Relaxed point defects in BeSnP2 (I-42d)

Each is one defect in a periodic cell, named by the atoms that it adds and removes. Nearby atoms may have rearranged, and its site needn't be the most stable one. Unless it was free, the lattice is the bulk crystal's, which may come from another functional.

Bi in place of one Sn atom (Be12BiP24Sn11, charge -1), relaxed in r2SCAN:
48
Lattice="2.7041 -8.1123 -5.4374 2.7041 8.1123 -5.4374 8.1123 -2.7041 5.4374" pbc="T T T"
Be 5.42 -2.739 -8.198
Sn 8.114 -0.021 -8.158
P 6.862 -1.773 -6.897
P 3.948 1.757 -6.907
P 4.062 -3.773 -6.803
Sn 5.407 -5.413 -5.437
Be 8.116 -2.736 -5.444
Be 13.497 -2.712 -5.429
Bi 5.411 0.004 -5.429
Sn 10.78 -0.022 -5.418
Be 2.708 2.704 -5.442
Sn 5.414 5.398 -5.432
P 3.772 -6.768 -4.076
P 7.029 -4.055 -4.071
P 12.438 -4.058 -4.067
P 9.128 -1.378 -4.08
P 3.788 4.017 -4.094
P 3.638 -1.482 -3.976
P 7.192 1.484 -3.953
Be 2.693 -5.387 -2.758
Be 8.111 -5.418 -2.729
Sn 5.381 -2.717 -2.699
Sn 10.797 -2.686 -2.73
Be 2.682 -0.023 -2.694
Be 8.14 0.001 -2.7
Sn 5.433 2.718 -2.7
Sn 10.82 2.696 -2.708
P 9.452 -9.742 -1.352
P 6.762 -6.486 -1.363
P 9.456 -4.337 -1.368
P 6.768 -1.075 -1.366
P 4.057 1.067 -1.359
P 4.053 -4.365 -1.343
P 1.333 -1.077 -1.327
P 9.49 1.056 -1.333
P 6.763 4.36 -1.347
Be 5.443 -5.386 -0.001
Be 10.79 -5.429 -0.033
Sn 8.137 -2.686 0.011
Be 5.423 -0.001 -0.017
Sn 8.12 2.705 -0.027
P 9.723 -6.749 1.325
P 4.351 -1.342 1.344
P 6.505 -4.045 1.362
P 9.77 -1.338 1.378
P 6.488 1.352 1.353
Be 5.409 -2.702 2.707
Sn 8.109 0.002 2.722

Bi in place of one Sn atom (Be32BiP64Sn31, charge +1), relaxed in r2SCAN:
128
Lattice="10.8164 10.8164 0 -10.8164 10.8164 0 0 10.8164 10.8748" pbc="T T T"
Be -5.409 5.414 0
Be 0.005 5.41 0.004
Be 5.408 5.418 -0.001
Sn -2.703 8.104 0.012
Sn 2.708 8.103 0.005
Be -0.001 10.824 0.003
Sn -2.71 13.522 0.006
Sn 2.702 13.513 0.009
Be -0.007 16.237 0.002
P -6.47 9.453 1.334
P 4.329 9.465 1.349
P -6.482 14.873 1.348
P -1.075 14.873 1.35
P 4.333 14.871 1.348
P -1.077 20.281 1.345
P -1.082 4.052 1.35
P -4.332 6.755 1.372
P 1.075 6.76 1.37
P -1.076 9.465 1.35
P -9.736 12.169 1.364
P -4.328 12.167 1.371
P 1.075 12.166 1.372
P 6.474 12.175 1.359
P -4.333 17.578 1.372
P 1.086 17.575 1.37
Be 0.023 2.725 2.705
Sn -2.7 5.409 2.721
Sn 2.711 5.408 2.712
Be -5.4 8.119 2.718
Be 0.004 8.122 2.719
Be 5.405 8.12 2.717
Sn -8.077 10.831 2.686
Sn -2.7 10.812 2.721
Sn 2.703 10.81 2.721
Sn 8.083 10.796 2.689
Be -5.401 13.532 2.714
Be -0.001 13.526 2.719
Be 5.406 13.527 2.719
Sn -2.706 16.218 2.713
Sn 2.705 16.209 2.72
Be -0.015 18.921 2.703
P 1.418 19.947 4.019
P -1.405 23.31 4.03
P -1.35 7.036 4.078
P -4.052 9.184 4.076
P 1.352 9.186 4.079
P -6.75 12.441 4.08
P -1.35 12.439 4.079
P 4.054 12.442 4.077
P -9.462 14.604 4.076
P -4.052 14.593 4.078
P 1.351 14.589 4.078
P 6.761 14.596 4.073
P -1.351 17.842 4.078
P 4.061 17.842 4.071
P -6.761 17.85 4.079
P -4.063 20.004 4.082
Sn 0.002 5.413 5.438
Be -2.702 8.122 5.437
Be 2.702 8.122 5.436
Sn -5.397 10.809 5.438
Sn 0 10.81 5.438
Sn 5.397 10.814 5.44
Be -2.702 13.526 5.436
Be 2.702 13.526 5.438
Be -8.098 13.55 5.415
Sn -5.41 16.217 5.428
Sn -0.003 16.208 5.438
Sn 5.409 16.217 5.448
Be -2.72 18.914 5.419
Bi 0 21.618 5.439
Be 8.092 13.542 5.458
Be 2.727 18.921 5.455
P -1.626 9.464 6.808
P -3.776 12.167 6.786
P 1.627 12.167 6.785
P -7.032 14.871 6.816
P -1.628 14.867 6.81
P 3.779 14.869 6.808
P -9.187 17.58 6.788
P -3.787 17.572 6.793
P 1.626 17.569 6.783
P 7.036 17.58 6.785
P -7.04 20.28 6.809
P 3.789 20.279 6.808
P -3.79 22.986 6.79
P 1.676 23.045 6.834
P -1.628 25.698 6.806
P -1.688 20.219 6.868
Be -2.7 10.822 8.155
Be 2.703 10.826 8.155
Sn 0.003 13.512 8.155
Be -8.112 16.236 8.155
Be -2.703 16.226 8.156
Be 2.707 16.229 8.158
Be 8.111 16.239 8.159
Sn -10.816 18.925 8.155
Sn -5.416 18.922 8.156
Sn 0.016 18.89 8.189
Sn 5.413 18.92 8.163
Be 2.718 21.623 8.168
Be -2.72 21.662 8.172
Sn -5.411 24.338 8.165
Sn 5.417 24.327 8.157
Sn -0.019 24.363 8.187
P -1.35 11.888 9.515
P -4.057 15.144 9.517
P 1.352 15.142 9.514
P -6.76 17.295 9.516
P -1.362 17.283 9.53
P 4.055 17.297 9.516
P -4.055 20.542 9.518
P -9.464 20.554 9.514
P 1.351 20.552 9.519
P 6.761 20.555 9.515
P -6.76 22.706 9.515
P -1.354 22.709 9.522
P 4.053 22.71 9.515
P -4.055 25.966 9.516
P 1.361 25.972 9.527
P -1.351 28.118 9.516
Be 0.001 10.824 10.871
Sn -2.704 13.512 10.868
Sn 2.71 13.521 10.87
Sn -8.113 18.924 10.866
Sn 8.107 18.92 10.872
Be -5.404 21.649 10.871
Be 5.402 21.636 10.87

Bi in place of one Sn atom (Be32BiP64Sn31, atomic moments summing to 0.5 μB), relaxed in r2SCAN:
128
Lattice="10.8164 10.8164 0 -10.8164 10.8164 0 0 10.8164 10.8748" pbc="T T T"
Be -0.004 0.006 -0.001
Sn -2.706 8.105 0
Be -5.413 10.825 0
Sn -8.118 13.514 0.006
Sn 2.706 13.518 0
Sn 8.11 13.516 0.005
Sn -2.704 18.924 0.003
Sn 2.703 18.923 0
P -1.077 4.071 1.339
P -6.478 9.466 1.343
P -1.078 9.465 1.349
P 4.33 9.464 1.349
P -1.08 14.871 1.348
P -4.33 6.758 1.371
P 1.08 6.759 1.367
P -9.742 12.162 1.373
P -4.33 12.165 1.368
P 1.079 12.167 1.368
P 6.468 12.17 1.354
P -6.486 14.873 1.35
P 4.329 14.877 1.351
P -4.33 17.572 1.37
P 1.077 17.561 1.357
P -1.079 20.283 1.354
Be -0.003 2.729 2.696
Be -5.405 8.12 2.716
Be 0.002 8.118 2.716
Be 5.408 8.117 2.715
Sn -8.1 10.809 2.714
Sn -2.703 10.81 2.722
Sn 2.707 10.811 2.72
Sn 8.092 10.821 2.697
Be -5.405 13.527 2.715
Be 0.001 13.527 2.716
Be 5.407 13.528 2.714
Sn -8.114 16.217 2.721
Sn -2.702 16.217 2.721
Sn 2.706 16.22 2.723
Sn 8.112 16.218 2.723
Be 0.001 18.914 2.697
P 1.431 19.9 4.005
P -1.441 23.352 3.995
P -1.349 7.032 4.078
P -4.059 9.186 4.081
P 1.352 9.184 4.078
P -6.755 12.441 4.078
P -1.352 12.442 4.078
P 4.058 12.441 4.077
P -9.467 14.589 4.076
P -4.06 14.595 4.079
P 1.35 14.592 4.078
P 6.754 14.594 4.079
P -6.758 17.846 4.077
P -1.351 17.848 4.076
P 4.062 17.849 4.078
P -4.059 20.005 4.073
Be -2.706 8.116 5.436
Be 2.705 8.117 5.434
Sn -0.002 10.81 5.436
Be -8.094 13.548 5.431
Be -2.707 13.528 5.435
Be 2.704 13.527 5.436
Be 8.092 13.543 5.441
Sn -5.41 16.219 5.444
Sn -0.003 16.218 5.436
Sn 5.409 16.22 5.432
Be -2.723 18.915 5.428
Be 2.721 18.917 5.444
Sn -5.41 21.629 5.438
Bi 0.004 21.636 5.442
Sn 5.405 21.626 5.442
Sn 0 27.033 5.437
P -1.627 9.46 6.807
P -3.782 12.17 6.789
P 1.626 12.17 6.787
P -7.034 14.876 6.809
P -1.626 14.869 6.807
P 3.784 14.871 6.806
P -9.191 17.578 6.786
P -3.783 17.572 6.789
P 1.624 17.573 6.791
P 7.034 17.576 6.789
P -7.035 20.278 6.806
P 3.78 20.278 6.811
P -3.78 22.984 6.789
P -1.623 25.685 6.81
P -1.721 20.191 6.881
P 1.733 23.072 6.872
Be -2.702 10.822 8.154
Be 2.705 10.824 8.154
Sn 0.001 13.515 8.16
Be -8.112 16.235 8.156
Be -2.702 16.228 8.156
Be 2.707 16.228 8.155
Be 8.114 16.232 8.155
Sn -5.407 18.922 8.159
Sn -0.001 18.909 8.173
Sn 5.41 18.924 8.158
Be -2.719 21.637 8.172
Be 2.729 21.642 8.177
Sn -5.407 24.329 8.157
Sn 0.011 24.345 8.172
Sn 5.407 24.334 8.156
Sn 0.002 29.739 8.16
P -1.357 11.89 9.517
P -4.055 15.142 9.516
P 1.355 15.144 9.516
P -6.761 17.298 9.517
P -1.355 17.286 9.525
P 4.056 17.297 9.515
P -9.463 20.554 9.517
P -4.066 20.554 9.527
P 1.354 20.554 9.514
P 6.764 20.55 9.516
P -6.765 22.708 9.518
P -1.35 22.705 9.513
P 4.069 22.707 9.53
P -4.055 25.96 9.514
P 1.357 25.972 9.526
P -1.354 28.113 9.518
Be -5.408 16.231 10.874
Be 0.002 16.234 10.872
Be 5.407 16.23 10.873
Sn 2.703 18.924 10.871
Be 0 21.639 10.873
Be 5.409 21.636 10.873
Sn -2.705 24.329 10.87
Be -0.003 27.043 10.871
